Relaxed structures from a DFT study of BC adsorbed on Si-terminated tetragonal MoSi2(112)

They can include metastable forms and reference structures, such as a clean host or a free molecule. Learned potentials proposed many of the starting structures, and made any amorphous part.

A slab (BCMo24Si60), relaxed in rev-vdW-DF2 with the first 48 atoms held:
86
Lattice="12.8556 0 0 -3.222 9.6417 0 0 0 22.5" pbc="T T F"
Si 3.178 3.18 6
Si 9.606 3.18 6
Si -0.039 6.394 6
Si 6.389 6.394 6
Si 3.172 9.608 6
Si 9.6 9.608 6
Si 5.609 2.397 6.673
Si 12.036 2.397 6.673
Si 2.392 5.611 6.673
Si 8.82 5.611 6.673
Si -0.825 8.825 6.673
Si 5.603 8.825 6.673
Mo 1.581 1.583 7.321
Mo 8.009 1.583 7.321
Mo 4.793 4.797 7.321
Mo 11.22 4.797 7.321
Mo 1.576 8.011 7.321
Mo 8.004 8.011 7.321
Si 3.982 0.769 7.968
Si 10.41 0.769 7.968
Si 0.765 3.983 7.968
Si 7.193 3.983 7.968
Si 3.977 7.197 7.968
Si 10.404 7.197 7.968
Si 3.196 3.199 8.641
Si 9.624 3.199 8.641
Si -0.02 6.413 8.641
Si 6.407 6.413 8.641
Si 3.191 9.627 8.641
Si 9.619 9.627 8.641
Mo 5.597 2.385 9.289
Mo 12.024 2.385 9.289
Mo 2.38 5.599 9.289
Mo 8.808 5.599 9.289
Mo -0.836 8.813 9.289
Mo 5.591 8.813 9.289
Si 1.57 1.571 9.937
Si 7.997 1.571 9.937
Si 4.781 4.785 9.937
Si 11.209 4.785 9.937
Si 1.564 7.999 9.937
Si 7.992 7.999 9.937
Si 4 0.787 10.609
Si 10.428 0.787 10.609
Si 0.784 4.001 10.609
Si 7.212 4.001 10.609
Si 3.995 7.215 10.609
Si 10.423 7.215 10.609
Mo 3.203 3.191 11.268
Mo 9.619 3.193 11.269
Mo -0.025 6.406 11.309
Mo 6.392 6.409 11.267
Mo 3.184 9.619 11.273
Mo 9.603 9.62 11.273
Si 5.608 2.398 11.851
Si 12.048 2.393 11.872
Si 2.384 5.625 11.915
Si 8.82 5.607 11.854
Si -0.822 8.834 11.865
Si 5.605 8.825 11.852
Si 4.813 4.806 12.638
Si 1.564 1.601 12.701
Si 8.008 1.59 12.713
Si 11.202 4.816 12.678
Si 7.982 8.026 12.728
Si 1.575 8.022 12.751
Mo 0.826 3.994 13.111
Mo 4.015 0.826 13.164
Mo 10.455 0.818 13.211
Mo 7.221 4.034 13.178
Mo 4 7.236 13.195
Mo 10.426 7.233 13.168
Si 9.551 3.243 13.847
Si 12.813 0.008 13.866
Si 3.189 3.18 13.87
Si 6.328 6.42 13.867
Si -0.13 6.589 13.949
Si 3.165 9.627 13.867
Si 5.69 2.409 14.336
Si 8.681 5.878 14.342
Si 5.574 8.967 14.328
Si -0.951 9.082 14.362
Si 11.856 2.649 14.451
Si 2.596 5.47 14.49
C 0.781 5.324 14.998
B -0.04 4.123 15.232

A slab (BCMo24Si60), relaxed in rev-vdW-DF2 with the first 48 atoms held:
86
Lattice="12.8556 0 0 -3.222 9.6417 0 0 0 22.5" pbc="T T F"
Si 3.178 3.18 6
Si 9.606 3.18 6
Si -0.039 6.394 6
Si 6.389 6.394 6
Si 3.172 9.608 6
Si 9.6 9.608 6
Si 5.609 2.397 6.673
Si 12.036 2.397 6.673
Si 2.392 5.611 6.673
Si 8.82 5.611 6.673
Si -0.825 8.825 6.673
Si 5.603 8.825 6.673
Mo 1.581 1.583 7.321
Mo 8.009 1.583 7.321
Mo 4.793 4.797 7.321
Mo 11.22 4.797 7.321
Mo 1.576 8.011 7.321
Mo 8.004 8.011 7.321
Si 3.982 0.769 7.968
Si 10.41 0.769 7.968
Si 0.765 3.983 7.968
Si 7.193 3.983 7.968
Si 3.977 7.197 7.968
Si 10.404 7.197 7.968
Si 3.196 3.199 8.641
Si 9.624 3.199 8.641
Si -0.02 6.413 8.641
Si 6.407 6.413 8.641
Si 3.191 9.627 8.641
Si 9.619 9.627 8.641
Mo 5.597 2.385 9.289
Mo 12.024 2.385 9.289
Mo 2.38 5.599 9.289
Mo 8.808 5.599 9.289
Mo -0.836 8.813 9.289
Mo 5.591 8.813 9.289
Si 1.57 1.571 9.937
Si 7.997 1.571 9.937
Si 4.781 4.785 9.937
Si 11.209 4.785 9.937
Si 1.564 7.999 9.937
Si 7.992 7.999 9.937
Si 4 0.787 10.609
Si 10.428 0.787 10.609
Si 0.784 4.001 10.609
Si 7.212 4.001 10.609
Si 3.995 7.215 10.609
Si 10.423 7.215 10.609
Mo 3.184 3.194 11.323
Mo 9.617 3.203 11.273
Mo -0.034 6.403 11.265
Mo 6.391 6.401 11.255
Mo 3.198 9.615 11.257
Mo 9.605 9.609 11.264
Si 5.605 2.417 11.85
Si 2.352 5.655 11.843
Si 5.599 8.838 11.846
Si 12.049 2.377 11.861
Si 8.833 5.606 11.855
Si -0.802 8.802 11.876
Si 1.593 1.508 12.621
Si 4.833 4.807 12.646
Si 7.972 7.988 12.617
Si 8.005 1.574 12.713
Si 11.2 4.808 12.752
Si 1.568 7.991 12.819
Mo 4.104 0.787 13.118
Mo 10.431 0.808 13.175
Mo 0.792 4.021 13.166
Mo 7.221 4.044 13.185
Mo -2.42 7.244 13.193
Mo 4.04 7.248 13.164
Si 9.529 3.227 13.863
Si -0.001 6.405 13.886
Si 6.382 6.423 13.855
Si 3.217 9.587 13.854
Si 9.369 9.434 14.005
Si 3.107 3.052 14.102
Si 5.807 2.305 14.302
Si 11.859 2.676 14.322
Si 2.764 5.423 14.253
Si 8.742 5.85 14.349
Si 5.692 8.859 14.343
Si -0.867 9.099 14.364
B 1.153 2.301 14.636
C 1.083 0.824 14.753

A slab (BCMo24Si60), relaxed in rev-vdW-DF2 with the first 48 atoms held:
86
Lattice="12.8556 0 0 -3.222 9.6417 0 0 0 22.5" pbc="T T F"
Si 3.178 3.18 6
Si 9.606 3.18 6
Si -0.039 6.394 6
Si 6.389 6.394 6
Si 3.172 9.608 6
Si 9.6 9.608 6
Si 5.609 2.397 6.673
Si 12.036 2.397 6.673
Si 2.392 5.611 6.673
Si 8.82 5.611 6.673
Si -0.825 8.825 6.673
Si 5.603 8.825 6.673
Mo 1.581 1.583 7.321
Mo 8.009 1.583 7.321
Mo 4.793 4.797 7.321
Mo 11.22 4.797 7.321
Mo 1.576 8.011 7.321
Mo 8.004 8.011 7.321
Si 3.982 0.769 7.968
Si 10.41 0.769 7.968
Si 0.765 3.983 7.968
Si 7.193 3.983 7.968
Si 3.977 7.197 7.968
Si 10.404 7.197 7.968
Si 3.196 3.199 8.641
Si 9.624 3.199 8.641
Si -0.02 6.413 8.641
Si 6.407 6.413 8.641
Si 3.191 9.627 8.641
Si 9.619 9.627 8.641
Mo 5.597 2.385 9.289
Mo 12.024 2.385 9.289
Mo 2.38 5.599 9.289
Mo 8.808 5.599 9.289
Mo -0.836 8.813 9.289
Mo 5.591 8.813 9.289
Si 1.57 1.571 9.937
Si 7.997 1.571 9.937
Si 4.781 4.785 9.937
Si 11.209 4.785 9.937
Si 1.564 7.999 9.937
Si 7.992 7.999 9.937
Si 4 0.787 10.609
Si 10.428 0.787 10.609
Si 0.784 4.001 10.609
Si 7.212 4.001 10.609
Si 3.995 7.215 10.609
Si 10.423 7.215 10.609
Mo 3.189 3.192 11.271
Mo 9.606 3.195 11.268
Mo -0.014 6.401 11.259
Mo 6.4 6.41 11.272
Mo 3.178 9.626 11.268
Mo 9.617 9.611 11.32
Si 5.608 2.403 11.853
Si 12.046 2.399 11.867
Si 2.389 5.613 11.85
Si 8.831 5.606 11.871
Si -0.84 8.831 11.946
Si 5.596 8.823 11.857
Si 1.588 8.023 12.64
Si 7.967 8.051 12.64
Si 7.987 1.599 12.715
Si 4.787 4.8 12.713
Si 11.199 4.811 12.697
Si 1.588 1.586 12.754
Mo -2.397 7.205 13.14
Mo 4.017 0.812 13.186
Mo 10.429 0.814 13.165
Mo 0.803 4.034 13.164
Mo 7.237 4.038 13.216
Mo 3.993 7.252 13.175
Si -0.011 6.39 13.848
Si 6.306 6.48 13.849
Si 3.178 3.189 13.866
Si 9.569 3.218 13.862
Si 3.115 9.633 13.87
Si 12.729 0.152 13.977
Si 5.599 2.514 14.33
Si 2.513 5.587 14.339
Si 11.864 2.711 14.357
Si 8.597 5.937 14.408
Si 5.464 9.111 14.351
Si -0.547 8.676 14.546
C 9.593 7.21 15.179
B -2.438 8.416 15.159

A slab (BCMo24Si60), relaxed in rev-vdW-DF2 with the first 48 atoms held:
86
Lattice="12.8556 0 0 -3.222 9.6417 0 0 0 22.5" pbc="T T F"
Si 3.178 3.18 6
Si 9.606 3.18 6
Si -0.039 6.394 6
Si 6.389 6.394 6
Si 3.172 9.608 6
Si 9.6 9.608 6
Si 5.609 2.397 6.673
Si 12.036 2.397 6.673
Si 2.392 5.611 6.673
Si 8.82 5.611 6.673
Si -0.825 8.825 6.673
Si 5.603 8.825 6.673
Mo 1.581 1.583 7.321
Mo 8.009 1.583 7.321
Mo 4.793 4.797 7.321
Mo 11.22 4.797 7.321
Mo 1.576 8.011 7.321
Mo 8.004 8.011 7.321
Si 3.982 0.769 7.968
Si 10.41 0.769 7.968
Si 0.765 3.983 7.968
Si 7.193 3.983 7.968
Si 3.977 7.197 7.968
Si 10.404 7.197 7.968
Si 3.196 3.199 8.641
Si 9.624 3.199 8.641
Si -0.02 6.413 8.641
Si 6.407 6.413 8.641
Si 3.191 9.627 8.641
Si 9.619 9.627 8.641
Mo 5.597 2.385 9.289
Mo 12.024 2.385 9.289
Mo 2.38 5.599 9.289
Mo 8.808 5.599 9.289
Mo -0.836 8.813 9.289
Mo 5.591 8.813 9.289
Si 1.57 1.571 9.937
Si 7.997 1.571 9.937
Si 4.781 4.785 9.937
Si 11.209 4.785 9.937
Si 1.564 7.999 9.937
Si 7.992 7.999 9.937
Si 4 0.787 10.609
Si 10.428 0.787 10.609
Si 0.784 4.001 10.609
Si 7.212 4.001 10.609
Si 3.995 7.215 10.609
Si 10.423 7.215 10.609
Mo 3.196 3.194 11.267
Mo 9.612 3.194 11.268
Mo -0.021 6.393 11.263
Mo 6.399 6.426 11.313
Mo 3.188 9.62 11.277
Mo 9.614 9.627 11.255
Si 5.588 2.377 11.904
Si 12.041 2.404 11.854
Si 2.391 5.59 11.9
Si 8.806 5.608 11.883
Si -0.818 8.807 11.853
Si 5.592 8.832 11.885
Si 4.781 4.8 12.482
Si 8.055 8.078 12.617
Si 1.561 1.561 12.703
Si 7.995 1.602 12.722
Si 11.212 4.786 12.712
Si 1.577 7.981 12.711
Mo 4.017 0.756 13.159
Mo 10.44 0.837 13.166
Mo 0.828 4.006 13.195
Mo 7.153 4.029 13.185
Mo -2.417 7.235 13.167
Mo 4.038 7.184 13.211
Si -0.12 6.43 13.849
Si 3.219 9.539 13.847
Si 3.193 3.07 13.872
Si 9.578 3.211 13.862
Si 9.569 9.636 13.861
Si 6.569 6.603 14.018
Si -0.923 9.039 14.35
Si -0.804 2.502 14.352
C 5.216 5.417 14.363
Si 8.929 5.618 14.394
Si 2.147 5.938 14.427
Si 5.678 8.928 14.406
Si 5.721 2.192 14.478
B 4.903 4.026 14.641

A slab (BCMo24Si60), relaxed in rev-vdW-DF2 with the first 48 atoms held:
86
Lattice="12.8556 0 0 -3.222 9.6417 0 0 0 22.5" pbc="T T F"
Si 3.178 3.18 6
Si 9.606 3.18 6
Si -0.039 6.394 6
Si 6.389 6.394 6
Si 3.172 9.608 6
Si 9.6 9.608 6
Si 5.609 2.397 6.673
Si 12.036 2.397 6.673
Si 2.392 5.611 6.673
Si 8.82 5.611 6.673
Si -0.825 8.825 6.673
Si 5.603 8.825 6.673
Mo 1.581 1.583 7.321
Mo 8.009 1.583 7.321
Mo 4.793 4.797 7.321
Mo 11.22 4.797 7.321
Mo 1.576 8.011 7.321
Mo 8.004 8.011 7.321
Si 3.982 0.769 7.968
Si 10.41 0.769 7.968
Si 0.765 3.983 7.968
Si 7.193 3.983 7.968
Si 3.977 7.197 7.968
Si 10.404 7.197 7.968
Si 3.196 3.199 8.641
Si 9.624 3.199 8.641
Si -0.02 6.413 8.641
Si 6.407 6.413 8.641
Si 3.191 9.627 8.641
Si 9.619 9.627 8.641
Mo 5.597 2.385 9.289
Mo 12.024 2.385 9.289
Mo 2.38 5.599 9.289
Mo 8.808 5.599 9.289
Mo -0.836 8.813 9.289
Mo 5.591 8.813 9.289
Si 1.57 1.571 9.937
Si 7.997 1.571 9.937
Si 4.781 4.785 9.937
Si 11.209 4.785 9.937
Si 1.564 7.999 9.937
Si 7.992 7.999 9.937
Si 4 0.787 10.609
Si 10.428 0.787 10.609
Si 0.784 4.001 10.609
Si 7.212 4.001 10.609
Si 3.995 7.215 10.609
Si 10.423 7.215 10.609
Mo 6.407 6.408 11.247
Mo 3.191 3.193 11.263
Mo 9.614 3.193 11.256
Mo -0.036 6.41 11.271
Mo 3.192 9.616 11.283
Mo 9.6 9.621 11.29
Si -0.806 2.413 11.871
Si 5.613 2.386 11.862
Si 2.389 5.63 11.858
Si 8.826 5.572 11.902
Si -0.847 8.827 11.888
Si 5.592 8.819 11.876
Si 7.989 8.019 12.456
Si 1.599 1.634 12.719
Si 8 1.564 12.726
Si 4.764 4.764 12.686
Si 11.202 4.798 12.745
Si 1.566 8.005 12.738
Mo 4.014 0.807 13.183
Mo 10.474 0.799 13.184
Mo 7.249 4 13.192
Mo 0.818 4.066 13.161
Mo 4.063 7.23 13.193
Mo 10.352 7.236 13.219
Si 9.609 3.147 13.844
Si 6.408 6.306 13.809
Si 6.35 0.007 13.873
Si 0.053 0.125 13.9
Si 3.167 3.205 13.871
Si -0.049 6.42 13.868
Si 5.548 2.583 14.37
Si -0.879 2.692 14.399
Si 2.475 5.678 14.364
C 8.071 7.351 14.381
Si -0.733 8.813 14.408
Si 5.445 9.074 14.425
B 7.749 8.783 14.488
Si 8.852 5.612 14.592
